Relaxed point defects in MnCoSc (Imma)

Each is one defect in a periodic cell, named by the atoms that it adds and removes. Nearby atoms may have rearranged, and its site needn't be the most stable one. Unless it was free, the lattice is the bulk crystal's, which may come from another functional.

One Sc vacancy (Co16Mn16Sc15, net moment 63.1 μB), relaxed in r2SCAN:
47
Lattice="9.9527 0 0 -4.9763 5.2831 -6.8618 4.9763 5.2831 6.8618" pbc="T T T"
Mn 0 5.296 -6.804
Co -1.274 6.604 -5.125
Co 1.274 6.604 -5.125
Sc 0 3.96 -4.234
Sc 4.976 4.129 -4.151
Mn -2.472 5.256 -3.438
Mn 2.472 5.256 -3.438
Sc 0 6.604 -2.604
Co 3.736 3.88 -1.678
Co 6.217 3.88 -1.678
Co 1.261 3.958 -1.717
Co 8.692 3.958 -1.717
Sc 2.592 6.604 -0.859
Sc 7.361 6.604 -0.859
Sc 2.487 1.321 -0.809
Sc 7.466 1.321 -0.809
Mn 0 2.65 -0.03
Mn 4.976 5.231 0.039
Mn 0 5.281 0.001
Mn 0 7.927 0.001
Mn 4.976 7.977 0.039
Mn 4.976 2.629 0.058
Sc 2.479 3.975 0.816
Sc 7.474 3.975 0.816
Sc 2.479 9.233 0.816
Sc 7.474 9.233 0.816
Co 1.227 1.321 1.655
Co 8.725 1.321 1.655
Co 1.237 6.604 1.7
Co 3.707 6.604 1.673
Co 6.245 6.604 1.673
Co 8.715 6.604 1.7
Sc 4.976 3.965 2.628
Sc 9.953 3.795 2.711
Mn 2.504 2.669 3.423
Mn 7.449 2.669 3.423
Mn 2.475 5.282 3.411
Mn 7.478 5.282 3.411
Mn 2.475 7.926 3.411
Mn 7.478 7.926 3.411
Sc 4.976 6.604 4.201
Sc 9.953 6.604 4.22
Co 6.237 3.966 5.144
Co 13.668 3.966 5.144
Co 8.712 4.045 5.184
Co 11.193 4.045 5.184
Mn 4.976 5.275 6.832

One Mn vacancy (Co16Mn15Sc16, net moment 57.8 μB), relaxed in r2SCAN:
47
Lattice="9.9527 0 0 -4.9763 5.2831 -6.8618 4.9763 5.2831 6.8618" pbc="T T T"
Co -1.266 6.587 -5.156
Co 1.266 6.587 -5.156
Co 3.744 6.56 -5.127
Co 6.209 6.56 -5.127
Sc 0 3.958 -4.25
Sc 4.976 3.969 -4.224
Mn -2.488 2.642 -3.431
Mn 2.488 2.642 -3.431
Mn 2.492 5.268 -3.423
Mn 7.461 5.268 -3.423
Sc 0 6.586 -2.632
Sc 4.976 6.605 -2.633
Co -1.238 3.936 -1.709
Co 1.238 3.936 -1.709
Co 3.739 3.952 -1.708
Co 6.214 3.952 -1.708
Sc 2.477 1.32 -0.804
Sc 7.476 1.32 -0.804
Sc 2.489 6.605 -0.809
Sc 7.464 6.605 -0.809
Mn 4.976 0 0
Mn 4.976 2.632 0.013
Mn 9.953 2.66 0.03
Mn 0 5.283 0
Mn 4.976 5.283 0
Mn 0 7.906 -0.03
Mn 4.976 7.934 -0.013
Sc 2.489 3.962 0.809
Sc 7.464 3.962 0.809
Sc 2.477 9.247 0.804
Sc 7.476 9.247 0.804
Co 3.739 6.615 1.708
Co 6.214 6.615 1.708
Co 8.715 6.63 1.709
Co 11.191 6.63 1.709
Sc 4.976 3.961 2.633
Sc 9.953 3.98 2.632
Mn 2.488 2.642 3.431
Mn 7.465 2.642 3.431
Mn 2.492 5.298 3.423
Mn 7.461 5.298 3.423
Sc 4.976 6.597 4.224
Sc 9.953 6.608 4.25
Co 3.744 4.006 5.127
Co 6.209 4.006 5.127
Co 8.686 3.979 5.156
Co 11.219 3.979 5.156

One Co vacancy (Co15Mn16Sc16, net moment 59.9 μB), relaxed in r2SCAN:
47
Lattice="9.9527 0 0 -4.9763 5.2831 -6.8618 4.9763 5.2831 6.8618" pbc="T T T"
Co -1.107 6.604 -5.109
Sc 0.006 3.942 -4.234
Sc 4.947 3.89 -4.233
Mn 2.472 2.631 -3.409
Mn -2.447 5.264 -3.448
Mn 2.5 5.268 -3.415
Sc 4.972 6.604 -2.676
Sc 0.008 6.604 -2.594
Co -1.244 3.962 -1.715
Co 1.253 3.954 -1.69
Co 3.732 3.962 -1.715
Co 6.212 3.971 -1.741
Co 1.253 9.254 -1.69
Sc 2.492 1.321 -0.755
Sc 7.457 1.321 -0.837
Sc 2.504 6.604 -0.829
Sc 7.45 6.604 -0.837
Mn 4.965 2.657 -0.016
Mn 9.911 2.661 0.017
Mn 4.992 5.294 -0.022
Mn 9.955 5.283 0.008
Mn 4.992 7.914 -0.022
Mn 9.955 7.925 0.008
Mn 9.911 10.547 0.017
Mn 4.965 10.551 -0.016
Sc 2.518 4.035 0.802
Sc 7.459 3.982 0.803
Sc 2.518 9.173 0.802
Sc 7.459 9.225 0.803
Co 6.22 1.321 1.715
Co 8.571 1.321 1.678
Co 1.244 6.604 1.715
Co 3.74 6.604 1.708
Co 6.22 6.604 1.715
Co 8.701 6.604 1.722
Sc 4.982 3.982 2.628
Sc 9.923 4.035 2.628
Mn 2.53 2.661 3.414
Mn 7.476 2.657 3.447
Mn 2.486 5.283 3.423
Mn 2.486 7.925 3.423
Mn 7.449 5.294 3.453
Sc 4.99 6.604 4.268
Sc 9.937 6.604 4.26
Co 3.732 3.962 5.146
Co 8.709 3.962 5.146
Co 11.188 3.954 5.121
